Relaxed structures from a DFT study of an O vacancy near the interface of HfO2/SiO2 on Si(001)

They can include metastable forms and reference structures, such as a clean host or a free molecule. Learned potentials proposed many of the starting structures, and made any amorphous part.

A reaction's end (H6Hf33O130Si122), relaxed in r2SCAN:
291
Lattice="10.8885 0 0 0 10.8885 0 1.0762 -0.3654 37.9438" pbc="T T T"
O 2.868 2.734 0.124
O 8.333 8.117 0.177
Si 9.476 9.273 0.243
Si 4.048 3.86 0.268
Si 1.606 1.739 0.403
Si 2.019 7.054 0.36
Si 4.118 9.393 0.399
Si 7.215 6.976 0.479
Si 7.527 1.804 0.551
Si 9.198 3.586 0.586
Si 0.258 8.155 1.526
Si 2.842 0.057 1.597
Si 5.691 2.788 1.636
Si 8.502 0.026 1.696
Si 3.047 5.47 1.702
Si 5.649 8.203 1.725
Si 0.117 2.774 1.837
Si 8.324 5.392 1.78
Si 4.288 1.385 2.959
Si 9.8 6.803 2.982
Si 1.546 9.538 2.985
Si 7.051 9.581 3.029
Si 6.944 4.11 3.144
Si 1.578 4.167 3.054
Si 4.36 6.811 3.112
Si 9.801 1.303 3.177
Si 5.648 0.036 4.367
Si 2.945 2.747 4.361
Si 8.367 2.713 4.426
Si 0.232 5.5 4.425
Si 2.931 8.196 4.372
Si 8.42 8.176 4.355
Si 0.274 -0.042 4.479
Si 5.663 5.475 4.52
Si 4.305 9.553 5.748
Si 1.624 1.382 5.777
Si 6.999 1.371 5.769
Si 4.268 4.089 5.788
Si 9.752 4.1 5.761
Si 7.074 6.846 5.793
Si 1.587 6.853 5.771
Si 9.751 9.509 5.782
Si 2.97 0.026 7.146
Si 8.379 0.006 7.105
Si 0.233 2.74 7.123
Si 5.652 2.737 7.125
Si 2.928 5.478 7.125
Si 8.413 5.459 7.149
Si 0.226 8.173 7.149
Si 5.68 8.204 7.128
Si 4.333 1.384 8.513
Si 9.737 1.37 8.467
Si 1.583 4.121 8.491
Si 7.015 4.092 8.482
Si 4.306 6.825 8.48
Si 9.765 6.821 8.521
Si 1.588 9.541 8.491
Si 7.049 9.556 8.502
Si 11.079 -0.006 9.826
Si 8.361 2.715 9.839
Si 2.973 2.778 9.835
Si 5.667 5.465 9.841
Si 5.704 0.027 9.866
Si 11.122 5.467 9.875
Si 2.962 8.191 9.855
Si 8.404 8.192 9.873
Si 1.591 1.37 11.09
Si 4.333 4.128 11.246
Si 9.708 4.098 11.169
Si 7.008 6.836 11.205
Si 1.586 6.851 11.231
Si 4.353 9.551 11.205
Si 7.043 1.363 11.278
Si 9.748 9.541 11.274
Si 11.081 2.677 12.41
Si 2.948 0.047 12.453
Si 8.365 5.481 12.548
Si 5.684 2.748 12.627
Si 2.982 5.53 12.585
Si 5.687 8.178 12.62
Si 11.183 8.249 12.638
Si 8.358 -0.036 12.684
Si 1.535 4.069 13.7
Si 4.285 1.349 13.897
Si 9.832 1.325 13.895
Si 9.757 6.829 13.914
Si 1.82 9.526 13.921
Si 7.087 4.092 13.995
Si 4.221 6.971 14.037
Si 6.957 9.531 14.136
Si 2.625 2.532 15.043
Si 0.59 0.182 15.141
Si 10.949 5.201 15.081
Si 8.786 2.943 15.184
Si 5.794 5.683 15.175
Si 5.127 10.529 15.263
H 7.051 6.774 15.394
Si 8.246 7.907 15.392
O 1.576 1.413 15.613
Si 3.541 8.704 15.629
O 9.864 4.091 15.686
H 0.834 5.836 16.169
O 3.075 3.362 16.376
O 8.226 2.168 16.509
H 5.572 0.189 16.576
O 11.067 10.342 16.564
O 5.324 5.452 16.714
O 2.255 8.639 16.728
O 4.726 8.203 16.765
O 8.672 7.931 16.979
H 4.444 7.492 17.35
Si 1.113 9.426 17.547
Si 2.618 3.41 17.927
O 6.521 3.514 17.895
Si 7.909 2.683 18.007
O 10.018 5.91 18.022
O 1.102 4.022 18.078
Si 5.394 4.638 18.111
Si 9.652 7.474 18.224
O 10.994 8.357 18.234
O 9.264 3.449 18.506
O 2.695 1.934 18.562
O 3.877 4.252 18.564
Si 10.524 4.493 18.661
O 1.825 10.321 18.699
O 7.483 1.474 18.961
O 5.995 5.566 19.291
Si 2.039 0.813 19.516
O 8.887 7.693 19.664
O 0.569 1.398 19.916
O 6.697 10.059 19.993
O 10.737 4.736 20.234
Si 7.557 0.535 20.26
O 9.156 0.266 20.444
Si 6.398 5.182 20.818
O 2.918 0.595 20.852
Si 10.399 1.065 21.066
O 7.836 4.517 21.09
Si 9.163 7.984 21.245
Hf 5.997 8.795 21.311
O 5.276 4.156 21.425
O 6.384 6.654 21.518
O 7.09 1.205 21.646
O 10.347 8.943 21.568
O 3.247 5.755 21.657
Hf 9.721 4.471 21.842
O 10.02 2.425 21.936
O 4.145 8.225 21.877
O 9.31 6.579 22.101
O 1.544 7.697 22.132
O 7.84 8.571 22.094
O 2.843 3.143 22.159
Si 3.882 4.363 22.188
O 11.057 0.283 22.327
Si 3.006 7.183 22.364
O 5.385 10.274 22.568
Hf 3.135 1.032 22.77
Hf 0.683 9.229 23.106
O 11.292 4.825 23.152
O 2.576 9.953 23.274
Hf 7.57 6.636 23.355
Hf 6.572 0.844 23.53
O 4.892 1.949 23.572
O 1.588 1.814 23.734
O 3.833 4.596 23.846
O 6.461 5 23.819
Hf 10.431 1.535 23.967
O 8.402 1.97 24.018
O 8.854 4.86 23.963
O 3.334 7.204 24.039
O 5.866 7.61 24.049
Hf 4.427 9.193 24.121
Hf 1.839 3.827 24.176
O 11.458 7.825 24.647
Hf 10.422 6.033 24.741
O 10.629 10.59 24.726
O 8.726 7.453 24.799
O 6.213 10.142 24.885
Hf 7.494 3.599 25.014
Hf 5.029 5.915 24.986
O 3.708 0.327 25.052
O 10.994 3.071 25.258
O 6.566 1.665 25.541
O 1.372 5.477 25.473
Hf 4.53 2.19 25.71
O 2.709 3.01 25.9
O 5.576 4.003 25.93
Hf 2.148 7.315 26.006
O 3.706 8.769 26.024
O 6.695 6.263 26.32
O 3.751 6.021 26.506
O 8.593 9.768 26.522
O 9.785 5.993 26.616
Hf 6.809 -0.249 26.751
O 1.447 0.772 26.842
Hf 8.289 7.584 26.792
Hf 10.513 10.416 26.784
O 7.987 3.751 26.905
O 1.27 9.115 26.863
Hf 3.011 10.47 26.9
O 9.916 1.449 27.024
Hf 0.933 2.712 27.159
O 4.679 0.888 27.347
O 6.485 8.812 27.552
Hf 6.502 4.911 27.893
O 9.962 7.944 28.023
O 1.939 6.904 28.068
O 7.256 1.129 28.185
O 10.381 3.907 28.201
O 2.233 3.791 28.318
Hf 8.868 2.487 28.373
O 4.897 3.669 28.46
Hf 3.372 5.471 28.493
O 8.014 6.168 28.55
Hf 9.948 5.849 28.753
O 5.217 6.388 28.844
O 2.764 9.718 28.86
O 10.614 10.333 28.868
Hf 0.827 8.509 28.973
Hf 5.589 1.876 29.201
O 0.92 1.864 29.342
O 7.294 3.465 29.4
Hf 5.757 8.329 29.386
O 5.399 10.484 29.655
O 3.72 1.505 29.893
O 11.065 6.933 30.109
Hf 2.35 2.969 30.198
O 9.272 1.876 30.267
O 2.897 5.112 30.379
O 7.374 8.207 30.363
Hf 3.594 10.361 30.516
Hf 10.893 0.487 30.58
O 9.533 4.662 30.736
O 4.395 8.47 30.884
O 0.918 9.359 30.879
O 5.846 2.496 31.233
Hf 7.922 3.242 31.391
O 1.937 0.856 31.601
O 1.05 3.685 31.652
Si 7.706 8.403 31.933
Si 10.572 4.502 31.955
O 3.499 3.379 32.065
O 7.066 4.925 32.069
Hf 11.16 7.865 32.134
O 9.168 7.84 32.192
O 9.876 0.089 32.271
O 2.39 7.209 32.254
O 7.458 9.949 32.309
Si 4.826 2.594 32.508
Hf 2.51 5.182 32.459
O 7.804 1.704 32.623
O 11.231 5.812 32.618
O 6.496 7.587 32.749
O 3.2 9.835 32.693
Si 8.404 0.244 32.918
O 4.252 1.112 32.878
O 4.719 5.942 32.94
Si 2.738 0.473 32.989
Hf 4.05 7.951 32.953
O 9.753 3.591 33.059
Si 6.37 5.935 33.087
O 5.439 3.31 33.839
O 11.192 8.719 33.921
O 1.918 0.777 34.311
O 2.432 5.2 34.42
O 8.259 0.065 34.542
O 7.182 5.834 34.5
Si 9.976 3.439 34.721
O 3.409 7.619 34.81
O 11.502 2.883 35.059
O 8.78 2.512 35.249
O 9.252 7.468 35.23
O 3.482 2.539 35.318
O 9.634 4.915 35.272
Si 1.951 1.957 35.435
Si 5.11 2.796 35.368
Si 2.436 6.455 35.437
Si 10.749 8.14 35.353
O 6.193 1.566 35.517
Si 8.481 6.061 35.464
Si 7.807 1.242 35.553
O 11.816 6.982 35.723
O 5.441 3.808 36.605
O 10.806 9.228 36.589
O 1.863 1.271 36.901
O 2.868 5.892 36.9
O 7.863 5.997 36.965
O 8.158 0.783 37.053
H 5.842 9.599 37.132
H 10.76 3.645 37.201
O 4.113 7.891 37.864

A reaction's end (H6Hf33O130Si122), relaxed in r2SCAN:
291
Lattice="10.8885 0 0 0 10.8885 0 1.0762 -0.3654 37.9438" pbc="T T T"
O 2.831 2.729 0.125
O 8.289 8.115 0.176
Si 9.441 9.263 0.247
Si 4.014 3.849 0.273
Si 1.57 1.73 0.401
Si 1.978 7.039 0.36
Si 4.072 9.384 0.4
Si 7.177 6.968 0.476
Si 7.489 1.793 0.551
Si 9.155 3.575 0.587
Si 0.213 8.137 1.527
Si 2.796 0.047 1.598
Si 5.648 2.77 1.636
Si 8.458 0.014 1.697
Si 3.002 5.456 1.705
Si 5.603 8.189 1.72
Si 0.074 2.759 1.834
Si 8.278 5.38 1.78
Si 4.238 1.373 2.96
Si 9.749 6.79 2.984
Si 1.496 9.526 2.982
Si 7.001 9.569 3.026
Si 6.895 4.098 3.141
Si 1.529 4.154 3.053
Si 4.311 6.801 3.111
Si 9.753 1.291 3.177
Si 5.593 0.019 4.366
Si 2.892 2.732 4.36
Si 8.314 2.7 4.424
Si 0.178 5.483 4.425
Si 2.877 8.183 4.37
Si 8.363 8.162 4.354
Si 5.608 5.459 4.516
Si 0.22 10.83 4.478
Si 4.246 9.537 5.747
Si 1.566 1.368 5.774
Si 6.941 1.357 5.765
Si 4.21 4.077 5.786
Si 9.694 4.086 5.761
Si 1.528 6.841 5.767
Si 7.013 6.831 5.79
Si 9.693 9.494 5.781
Si 2.909 0.011 7.144
Si 8.316 -0.01 7.101
Si 5.594 2.724 7.121
Si 11.058 2.721 7.12
Si 8.35 5.446 7.146
Si 2.864 5.464 7.121
Si 5.61 8.18 7.127
Si 11.05 8.152 7.149
Si 4.271 1.373 8.506
Si 9.667 1.357 8.466
Si 1.513 4.11 8.483
Si 6.951 4.083 8.478
Si 4.231 6.806 8.488
Si 9.7 6.8 8.526
Si 1.521 9.526 8.484
Si 6.983 9.531 8.488
Si 5.643 0.007 9.845
Si 11.005 -0.03 9.818
Si 8.299 2.714 9.836
Si 2.905 2.773 9.822
Si 5.595 5.443 9.843
Si 11.048 5.437 9.883
Si 2.874 8.171 9.859
Si 8.324 8.167 9.87
Si 1.507 1.373 11.062
Si 6.981 1.347 11.248
Si 9.634 4.083 11.199
Si 1.494 6.828 11.245
Si 6.941 6.801 11.209
Si 4.291 9.528 11.179
Si 4.261 4.104 11.251
Si 9.665 9.523 11.265
Si 2.894 0.063 12.391
Si 11.017 2.651 12.432
Si 5.608 2.691 12.607
Si 2.901 5.511 12.589
Si 8.288 5.463 12.585
Si 5.638 8.184 12.602
Si 8.294 -0.029 12.662
Si 10.994 8.149 12.653
Si 1.453 4.066 13.714
Si 1.62 9.581 13.765
Si 4.2 1.314 13.898
Si 9.765 1.295 13.931
Si 6.979 4.028 13.971
Si 4.208 6.917 14.011
Si 9.537 6.85 14.056
Si 6.951 9.512 14.098
Si 2.576 2.542 15.049
Si 10.845 5.215 15.067
Si 0.551 0.177 15.199
Si 8.706 2.934 15.187
Si 5.797 5.675 15.17
H 7.086 6.542 15.153
Si 3.277 8.776 15.216
Si 5.058 10.428 15.196
O 1.53 1.42 15.628
O 9.787 4.079 15.68
Si 8.011 8.011 15.704
H 0.786 5.812 16.139
O 3.087 3.348 16.371
O 8.18 2.165 16.53
H 5.34 -0.017 16.59
O 11.234 10.253 16.617
O 5.314 5.489 16.71
O 6.648 8.075 16.704
O 2.528 8.656 16.7
O 9.123 8.116 16.947
H 6.832 8.448 17.573
Si 1.349 9.38 17.571
Si 2.657 3.421 17.93
O 6.538 3.57 17.93
Si 7.909 2.715 18.027
O 10.102 5.918 18.032
O 1.128 3.994 18.074
Si 5.403 4.702 18.108
Si 9.905 7.514 18.231
O 11.339 8.258 18.321
O 9.287 3.46 18.499
O 2.77 1.954 18.582
O 3.893 4.287 18.562
Si 10.562 4.487 18.66
O 2.055 10.309 18.692
O 7.491 1.504 18.989
O 6.006 5.618 19.3
Si 2.15 0.808 19.523
O 9.066 7.753 19.638
O 0.644 1.318 19.891
O 6.743 10.046 19.971
O 10.781 4.718 20.235
Si 7.604 0.528 20.257
O 9.208 0.262 20.413
Si 6.428 5.203 20.812
O 3.01 0.616 20.874
Si 10.459 1.047 21.045
O 7.869 4.538 21.081
Si 9.239 7.998 21.237
Hf 6.039 8.809 21.33
O 5.316 4.171 21.426
O 6.423 6.671 21.524
O 10.397 8.97 21.611
O 7.154 1.17 21.66
O 3.283 5.767 21.664
Hf 9.756 4.468 21.835
O 10.07 2.419 21.9
O 4.184 8.237 21.869
O 9.363 6.584 22.084
O 7.899 8.575 22.065
O 2.888 3.154 22.172
Si 3.924 4.378 22.192
O 1.585 7.709 22.151
O 11.115 0.296 22.326
Si 3.049 7.197 22.367
O 5.428 10.286 22.582
Hf 3.191 1.048 22.792
Hf 0.735 9.247 23.131
O 11.326 4.821 23.151
Hf 7.621 6.645 23.341
O 2.63 9.966 23.287
Hf 6.622 0.853 23.546
O 4.947 1.966 23.583
O 1.631 1.825 23.742
O 3.877 4.613 23.85
O 6.505 5.018 23.819
Hf 10.475 1.55 23.949
O 8.446 1.996 24.009
O 8.895 4.875 23.956
O 3.383 7.221 24.044
O 5.915 7.629 24.039
Hf 4.472 9.206 24.134
Hf 1.884 3.838 24.178
Hf 10.465 6.042 24.738
O 11.499 7.836 24.662
O 10.664 10.611 24.725
O 8.767 7.464 24.793
O 6.257 10.155 24.896
Hf 7.538 3.616 25.015
Hf 5.074 5.935 24.983
O 3.754 0.346 25.06
O 11.03 3.08 25.256
O 1.414 5.488 25.471
O 6.617 1.678 25.553
Hf 4.576 2.208 25.725
O 2.752 3.019 25.901
O 5.621 4.021 25.928
Hf 2.19 7.326 26.012
O 3.747 8.783 26.034
O 6.73 6.281 26.321
O 3.792 6.032 26.506
O 8.633 9.777 26.524
O 9.82 6 26.61
Hf 6.851 -0.237 26.764
O 1.483 0.783 26.842
Hf 8.327 7.594 26.787
Hf 10.551 10.431 26.785
O 8.024 3.766 26.908
O 1.309 9.128 26.867
Hf 3.048 10.484 26.907
O 9.949 1.461 27.033
Hf 0.962 2.721 27.155
O 4.719 0.899 27.355
O 6.521 8.823 27.558
Hf 6.534 4.922 27.889
O 9.998 7.948 28.022
O 1.975 6.912 28.07
O 7.292 1.138 28.198
O 10.415 3.919 28.203
O 2.263 3.794 28.316
Hf 8.901 2.501 28.38
O 4.927 3.674 28.445
Hf 3.404 5.473 28.491
O 8.047 6.178 28.546
Hf 9.978 5.858 28.752
O 5.247 6.393 28.846
O 2.793 9.731 28.867
O 10.642 10.339 28.866
Hf 0.857 8.517 28.976
Hf 5.617 1.886 29.203
O 0.939 1.87 29.34
O 7.316 3.473 29.401
Hf 5.778 8.334 29.385
O 5.429 10.494 29.661
O 3.744 1.516 29.891
O 11.093 6.939 30.111
Hf 2.367 2.973 30.198
O 9.297 1.888 30.274
O 2.922 5.116 30.375
O 7.391 8.202 30.363
Hf 3.627 10.373 30.521
Hf 10.913 0.493 30.581
O 9.547 4.674 30.733
O 4.418 8.479 30.887
O 0.929 9.366 30.883
O 5.859 2.511 31.235
Hf 7.939 3.25 31.393
O 1.954 0.864 31.595
O 1.061 3.695 31.646
Si 7.718 8.402 31.933
Si 10.583 4.511 31.953
O 3.506 3.382 32.066
O 7.075 4.932 32.065
Hf 11.171 7.873 32.136
O 9.179 7.839 32.192
O 9.888 0.092 32.269
O 2.4 7.218 32.251
O 7.47 9.951 32.301
Si 4.836 2.602 32.507
Hf 2.521 5.189 32.453
O 7.814 1.706 32.617
O 11.241 5.82 32.62
O 3.213 9.841 32.695
O 6.506 7.591 32.75
Si 8.414 0.246 32.912
O 4.264 1.117 32.873
O 4.724 5.946 32.932
Si 2.748 0.478 32.986
Hf 4.058 7.957 32.955
O 9.757 3.598 33.052
Si 6.374 5.938 33.082
O 5.438 3.319 33.843
O 11.188 8.725 33.924
O 1.917 0.779 34.301
O 2.437 5.198 34.413
O 8.26 0.065 34.535
O 7.178 5.83 34.496
Si 9.973 3.44 34.716
O 3.412 7.615 34.81
O 11.498 2.885 35.053
O 8.775 2.512 35.24
O 9.246 7.464 35.229
O 3.476 2.535 35.316
O 9.629 4.914 35.27
Si 1.943 1.956 35.429
Si 5.103 2.795 35.368
Si 2.434 6.452 35.432
Si 10.743 8.138 35.352
Si 7.801 1.241 35.544
O 6.188 1.566 35.507
Si 8.474 6.058 35.462
O 11.814 6.981 35.714
O 5.423 3.799 36.614
O 10.789 9.218 36.595
O 1.84 1.266 36.891
O 2.849 5.879 36.897
O 8.143 0.78 37.044
O 7.846 5.988 36.958
H 5.795 9.591 37.131
H 10.716 3.629 37.2
O 4.062 7.885 37.87

A reaction's end (H6Hf33O130Si122), relaxed in r2SCAN:
291
Lattice="10.8885 0 0 0 10.8885 0 1.0762 -0.3654 37.9438" pbc="T T T"
O 2.854 2.734 0.134
O 8.315 8.117 0.182
Si 9.463 9.269 0.241
Si 4.037 3.856 0.269
Si 1.592 1.735 0.403
Si 2.004 7.048 0.358
Si 4.101 9.391 0.398
Si 7.2 6.972 0.475
Si 7.513 1.798 0.55
Si 9.182 3.581 0.585
Si 0.242 8.148 1.524
Si 2.826 0.054 1.597
Si 5.676 2.782 1.637
Si 8.488 0.021 1.697
Si 3.032 5.466 1.704
Si 5.632 8.198 1.721
Si 0.101 2.769 1.837
Si 8.308 5.387 1.777
Si 4.27 1.381 2.959
Si 9.781 6.797 2.98
Si 1.528 9.534 2.981
Si 7.032 9.576 3.027
Si 6.927 4.108 3.143
Si 1.56 4.163 3.053
Si 4.343 6.81 3.112
Si 9.783 1.3 3.178
Si 5.626 0.029 4.367
Si 2.925 2.742 4.359
Si 8.348 2.71 4.426
Si 0.211 5.494 4.424
Si 2.91 8.194 4.37
Si 8.398 8.168 4.352
Si 5.646 5.474 4.519
Si 0.256 10.842 4.477
Si 1.603 1.378 5.777
Si 6.977 1.367 5.765
Si 4.248 4.088 5.782
Si 9.731 4.096 5.763
Si 7.054 6.843 5.798
Si 1.563 6.851 5.766
Si 4.28 9.548 5.751
Si 9.729 9.503 5.775
Si 8.356 -0.001 7.096
Si 0.21 2.734 7.124
Si 5.631 2.737 7.118
Si 2.905 5.476 7.116
Si 5.653 8.199 7.133
Si 11.086 8.167 7.145
Si 2.946 0.024 7.151
Si 8.392 5.453 7.156
Si 4.311 1.392 8.51
Si 9.708 1.361 8.462
Si 1.562 4.124 8.483
Si 6.991 4.084 8.486
Si 4.279 6.813 8.483
Si 9.743 6.817 8.528
Si 1.556 9.534 8.486
Si 7.021 9.559 8.497
Si 11.044 -0.017 9.824
Si 8.334 2.7 9.84
Si 2.955 2.795 9.832
Si 5.637 5.448 9.848
Si 2.926 8.182 9.848
Si 5.69 0.047 9.862
Si 11.107 5.46 9.878
Si 8.358 8.182 9.868
Si 1.557 1.388 11.06
Si 9.682 4.087 11.155
Si 1.577 6.832 11.248
Si 6.974 6.817 11.209
Si 4.333 9.55 11.163
Si 7.016 1.371 11.308
Si 4.316 4.115 11.278
Si 9.688 9.54 11.265
Si 2.958 0.088 12.387
Si 11.056 2.676 12.404
Si 8.336 5.447 12.537
Si 2.986 5.531 12.63
Si 5.644 8.195 12.593
Si 11.07 8.178 12.602
Si 8.306 -0.055 12.71
Si 5.681 2.763 12.689
Si 1.516 4.063 13.696
Si 1.65 9.62 13.738
Si 4.27 1.315 13.918
Si 9.772 1.345 13.885
Si 9.659 6.803 13.937
Si 7.035 4.176 14.064
Si 4.295 6.94 14.08
Si 6.955 9.432 14.155
Si 2.614 2.529 15.036
Si 0.536 0.229 15.127
Si 10.923 5.201 15.065
Si 8.746 2.969 15.188
Si 3.232 8.781 15.237
Si 5.066 10.4 15.24
Si 6.096 6.009 15.309
Si 7.989 7.626 15.428
O 1.554 1.419 15.607
O 9.865 4.078 15.685
H 0.828 5.848 16.134
O 3.094 3.353 16.354
O 8.246 2.152 16.518
O 11.113 10.302 16.515
H 5.365 -0.052 16.638
O 2.396 8.684 16.685
O 5.426 5.733 16.805
O 8.596 7.844 16.98
Si 1.171 9.411 17.505
O 6.594 3.643 17.763
Si 2.665 3.413 17.914
Si 7.933 2.746 17.993
O 10.06 5.899 18.001
O 1.153 4.029 18.08
Si 5.44 4.719 18.06
O 11.036 8.315 18.119
Si 9.663 7.459 18.17
O 9.314 3.456 18.488
O 3.939 4.27 18.498
O 2.746 1.937 18.555
H 5.772 8.567 18.564
Si 10.571 4.499 18.661
O 1.849 10.321 18.662
O 7.422 1.631 19.014
H 5.579 7.096 19.17
O 6.016 5.556 19.334
O 5.367 8.064 19.282
Si 2.076 0.811 19.504
O 8.932 7.711 19.624
O 0.614 1.408 19.906
O 6.719 10.194 20.007
O 10.767 4.749 20.232
Si 7.571 0.652 20.285
O 9.174 0.366 20.392
O 2.946 0.578 20.838
Si 6.415 5.152 20.877
Si 10.433 1.102 21.056
O 7.858 4.495 21.095
Si 9.163 7.997 21.215
Hf 5.97 8.822 21.224
O 5.286 4.12 21.436
O 6.37 6.632 21.549
O 10.347 8.953 21.556
O 7.14 1.294 21.689
O 3.298 5.771 21.664
Hf 9.752 4.497 21.85
O 10.069 2.457 21.939
O 4.182 8.247 22.016
O 7.816 8.575 22.02
O 9.304 6.594 22.076
O 1.573 7.706 22.129
O 2.846 3.146 22.151
Si 3.893 4.357 22.2
O 11.054 0.289 22.313
Si 3.025 7.179 22.403
O 5.327 10.356 22.543
Hf 3.174 1.016 22.768
Hf 0.687 9.233 23.102
O 11.319 4.849 23.155
O 2.563 9.969 23.29
Hf 7.573 6.659 23.357
Hf 6.564 0.86 23.532
O 4.898 1.989 23.587
O 1.613 1.806 23.733
O 6.482 5.007 23.82
O 3.843 4.589 23.854
Hf 10.449 1.535 23.962
O 8.429 1.983 24.036
O 8.874 4.874 23.955
O 3.333 7.175 24.073
O 5.885 7.604 24.098
Hf 4.457 9.192 24.098
Hf 1.851 3.818 24.179
O 11.474 7.823 24.643
O 10.638 10.586 24.718
Hf 10.438 6.036 24.751
O 8.743 7.463 24.801
O 6.248 10.133 24.856
O 3.74 0.334 25.047
Hf 7.519 3.605 25.014
Hf 5.044 5.91 24.999
O 11.008 3.073 25.253
O 6.577 1.662 25.542
O 1.379 5.473 25.491
Hf 4.542 2.2 25.717
O 2.718 3.013 25.908
O 5.596 4.004 25.934
Hf 2.165 7.314 26.005
O 3.715 8.774 26.01
O 6.713 6.256 26.334
O 3.767 6.019 26.52
O 8.606 9.765 26.526
O 9.785 5.988 26.621
Hf 6.822 -0.249 26.733
O 1.458 0.771 26.833
Hf 8.298 7.583 26.794
Hf 10.528 10.415 26.778
O 8 3.746 26.91
O 1.279 9.111 26.862
Hf 3.026 10.468 26.887
O 9.93 1.448 27.022
Hf 0.943 2.711 27.158
O 4.69 0.884 27.349
O 6.487 8.816 27.548
Hf 6.513 4.905 27.9
O 9.972 7.937 28.027
O 1.955 6.905 28.075
O 7.267 1.118 28.181
O 10.389 3.902 28.204
O 2.239 3.79 28.324
Hf 8.877 2.479 28.371
O 4.905 3.66 28.458
Hf 3.382 5.469 28.498
O 8.024 6.161 28.563
Hf 9.955 5.844 28.755
O 5.228 6.384 28.853
O 2.776 9.717 28.852
O 10.624 10.33 28.864
Hf 0.837 8.505 28.969
Hf 5.597 1.863 29.198
O 0.928 1.858 29.343
O 7.3 3.452 29.402
Hf 5.761 8.33 29.381
O 5.405 10.484 29.664
O 3.726 1.501 29.896
O 11.073 6.929 30.113
Hf 2.357 2.964 30.2
O 9.279 1.869 30.269
O 2.906 5.107 30.385
O 7.378 8.211 30.359
Hf 3.595 10.357 30.513
Hf 10.899 0.482 30.576
O 9.537 4.656 30.74
O 4.398 8.466 30.883
O 0.93 9.356 30.877
O 5.851 2.489 31.236
Hf 7.927 3.234 31.388
O 1.942 0.852 31.602
O 1.054 3.681 31.654
Si 7.71 8.399 31.928
Si 10.576 4.497 31.958
O 3.502 3.373 32.07
O 7.069 4.917 32.068
Hf 11.164 7.861 32.127
O 9.171 7.835 32.189
O 9.882 0.08 32.27
O 2.392 7.205 32.255
O 7.461 9.944 32.314
Si 4.831 2.588 32.508
Hf 2.513 5.177 32.458
O 7.812 1.699 32.627
O 11.233 5.809 32.621
O 6.5 7.58 32.743
O 3.204 9.83 32.696
Si 8.411 0.238 32.917
O 4.256 1.109 32.888
O 4.721 5.937 32.939
Hf 4.054 7.947 32.948
Si 2.742 0.468 32.99
O 9.757 3.587 33.063
Si 6.372 5.929 33.082
O 5.44 3.307 33.842
O 11.192 8.714 33.919
O 1.919 0.772 34.311
O 2.433 5.194 34.421
O 8.264 0.061 34.543
O 7.182 5.829 34.497
Si 9.977 3.435 34.722
O 3.413 7.614 34.81
O 11.502 2.879 35.065
O 9.252 7.462 35.233
O 3.482 2.533 35.325
O 8.782 2.508 35.255
O 9.633 4.91 35.278
Si 10.75 8.135 35.349
Si 1.95 1.952 35.434
Si 5.109 2.79 35.367
Si 2.438 6.452 35.433
O 6.194 1.562 35.519
Si 8.479 6.056 35.461
Si 7.807 1.237 35.551
O 11.819 6.981 35.727
O 5.436 3.801 36.609
O 10.799 9.222 36.59
O 1.855 1.266 36.901
O 2.864 5.886 36.9
O 7.856 5.994 36.962
O 8.151 0.777 37.053
H 5.825 9.598 37.131
H 10.749 3.64 37.202
O 4.094 7.891 37.869
